Relaxed surfaces of CaNaSrGeN3 (C2/m)

Miller indices refer to the conventional cell with roughly a = 6.5 Å, b = 10.4 Å, c = 12.9 Å, beta = 99.5°. A slab's termination, or an adsorbate's site, needn't be the most stable one. Unless it was free, the lattice is the bulk crystal's, which may come from another functional.

A (001) slab (4 Ca, 4 Ge, 12 N, 4 Na and 4 Sr atoms), relaxed in r2SCAN:
28
Lattice="6.1861 0 0 -2.6197 5.604 0 0 0 27.7161" pbc="T T F"
Sr 0.437 4.028 8.055
Na 3.436 5.28 8.789
N -0.454 2.126 9.236
N 2.066 0.263 9.353
N 2.21 3.465 9.694
Ge 1.195 1.799 9.963
Ca 3.914 1.426 10.455
Ca -0.465 4.139 10.988
Ge 2.333 3.735 11.628
N 1.279 2.117 11.872
N 1.367 5.189 12.221
N 3.989 3.484 12.402
Na 0.021 0.392 12.859
Sr 3.114 1.376 13.708
Sr -0.058 3.426 14.008
Na 3.035 4.409 14.857
N 5.253 1.317 15.314
N -0.931 5.216 15.495
N 1.776 2.684 15.844
Ge 0.723 1.067 16.088
Ca 3.521 0.662 16.728
Ca -0.859 3.375 17.261
Ge 1.86 3.003 17.753
N 0.845 1.337 18.022
N 0.99 4.539 18.363
N 3.51 2.675 18.48
Na 3.186 5.125 18.927
Sr 2.619 0.773 19.661
